Relaxed surfaces of ZrNb2C3 (Immm)

Miller indices refer to the conventional cell with roughly a = 3.2 Å, b = 4.5 Å, c = 9.6 Å. A slab's termination, or an adsorbate's site, needn't be the most stable one. Unless it was free, the lattice is the bulk crystal's, which may come from another functional.

A (103) slab (15 C, 10 Nb and 5 Zr atoms), relaxed in PBEsol:
30
Lattice="4.5198 0 0 -2.2599 6.7733 0 0 0 24.0926" pbc="T T F"
C 0 2.277 7.524
C 2.26 4.561 7.542
C 0 6.732 7.501
Zr 2.26 2.273 7.555
Nb 0 4.531 7.689
Nb 2.26 6.76 7.702
C 0 4.497 9.747
C 0 0.006 9.773
Zr 2.26 0.035 9.837
Nb 0 2.263 9.81
C 2.26 2.303 9.773
Nb 2.26 4.508 9.826
Nb 0 0.014 12.009
C 0 2.243 12.013
Zr 0 4.528 12.046
C 2.26 4.528 12.046
C 2.26 0.04 12.08
Nb 2.26 2.269 12.084
Nb 2.26 0.019 14.282
Zr 0 2.248 14.255
C 2.26 2.276 14.32
Nb 2.26 4.548 14.266
C 0 4.558 14.346
C 2.26 6.753 14.32
Nb 2.26 2.296 16.391
Nb 0 4.525 16.404
Zr 0 0.009 16.538
C 2.26 0.006 16.568
C 0 2.324 16.592
C 2.26 4.495 16.551

A (103) slab with CNb2Zr beyond the crystal's formula (28 C, 20 Nb and 10 Zr atoms), relaxed in PBEsol:
58
Lattice="7.1403 0 0 2.861 8.5749 0 0 0 24.0926" pbc="T T F"
C 7.78 2.215 7.468
C 3.585 3.582 7.493
C 9.243 6.42 7.471
C 5.061 7.828 7.492
C 5.033 0.705 7.555
Zr 2.827 1.43 7.579
Zr 4.248 5.742 7.557
Nb 5.657 2.711 7.693
Nb 1.531 4.253 7.69
Nb 7.202 7.295 7.694
Nb 2.885 8.572 7.713
C 7.126 7.158 9.745
C 2.893 1.414 9.795
Zr 0.738 2.149 9.829
C 5.694 2.859 9.751
Nb 3.586 3.582 9.815
C 8.566 4.289 9.759
C 4.33 5.708 9.772
Zr 2.17 6.413 9.836
Nb 5.012 7.845 9.825
C 2.877 8.573 9.773
Nb 4.988 0.722 9.868
Nb 6.41 5.007 9.913
Zr 5.726 2.854 12.046
C 3.551 3.578 12.019
Nb 1.461 4.273 12.026
C 6.441 4.998 12.005
Zr 7.156 7.142 12.046
C 4.987 7.865 12.013
Nb 2.889 8.568 12.015
C 5.011 0.711 12.088
Nb 2.85 1.436 12.066
C 0.76 2.13 12.074
Nb 4.283 5.715 12.077
C 2.185 6.419 12.08
Nb 5.041 0.702 14.179
Nb 6.463 4.986 14.224
C 7.121 0.001 14.321
C 2.885 1.42 14.333
Nb 0.725 2.127 14.278
C 5.757 2.85 14.342
Zr 3.573 3.56 14.263
C 8.558 4.294 14.298
C 4.295 5.711 14.32
Nb 2.16 6.438 14.268
C 7.187 7.126 14.347
Zr 5.002 7.87 14.257
Nb 2.78 1.456 16.403
Nb 5.794 2.998 16.4
Nb 4.287 5.712 16.379
Nb 7.11 6.989 16.399
Zr 1.484 4.279 16.513
C 6.419 5.004 16.538
Zr 2.924 8.542 16.536
C 0.726 2.127 16.6
C 3.671 3.494 16.624
C 9.251 6.456 16.601
C 5.07 7.863 16.622

A (103) slab with C2 beyond the crystal's formula (32 C, 20 Nb and 10 Zr atoms), relaxed in PBEsol:
62
Lattice="7.1403 0 0 2.861 8.5749 0 0 0 28.485" pbc="T T F"
C 7.347 7.09 8.548
Zr 5.022 0.704 9.696
C 2.81 1.448 9.714
C 5.732 2.852 9.692
Zr 6.445 4.996 9.685
C 4.226 5.732 9.684
C 1.479 4.255 9.757
Nb 2.186 6.384 9.821
C 2.932 8.571 9.767
Nb 7.863 2.167 9.894
Nb 3.57 3.555 9.897
C 7.144 7.145 9.881
Nb 4.931 7.91 9.863
C 7.832 2.155 11.943
C 9.274 6.431 11.939
Nb 7.161 7.139 11.933
C 5.037 0.709 11.961
Zr 2.892 1.417 12.036
Nb 5.709 2.859 12.012
C 3.586 3.566 11.973
Nb 8.568 4.297 12.028
C 6.47 4.981 11.967
Zr 4.317 5.708 11.993
C 4.994 7.866 11.955
Nb 9.974 8.573 12.039
Zr 0.724 2.141 14.242
C 5.699 2.871 14.202
Nb 3.591 3.59 14.194
C 1.438 4.291 14.25
C 4.331 5.708 14.248
Zr 2.155 6.428 14.242
C 7.119 7.149 14.237
Nb 5.009 7.837 14.217
C 2.871 8.566 14.235
Nb 4.998 0.692 14.291
C 2.89 1.411 14.283
Nb 6.44 5.019 14.268
Zr 5.697 2.865 16.449
Nb 1.476 4.283 16.446
C 5.002 0.715 16.512
Nb 2.879 1.422 16.473
C 0.756 2.127 16.542
C 3.551 3.573 16.524
C 6.455 4.991 16.53
C 2.176 6.426 16.546
Zr 7.133 7.149 16.492
C 4.979 7.875 16.518
Nb 2.881 8.559 16.457
Nb 4.289 5.718 16.552
Nb 5.019 0.726 18.588
Nb 0.726 2.114 18.591
Nb 6.519 4.946 18.621
C 4.306 5.711 18.604
C 7.109 0.027 18.728
C 8.517 4.285 18.718
Nb 9.264 6.473 18.664
C 2.857 1.43 18.793
C 5.779 2.834 18.771
Zr 3.566 3.578 18.789
C 7.224 7.125 18.801
Zr 5.005 7.86 18.8
C 4.102 5.766 19.937
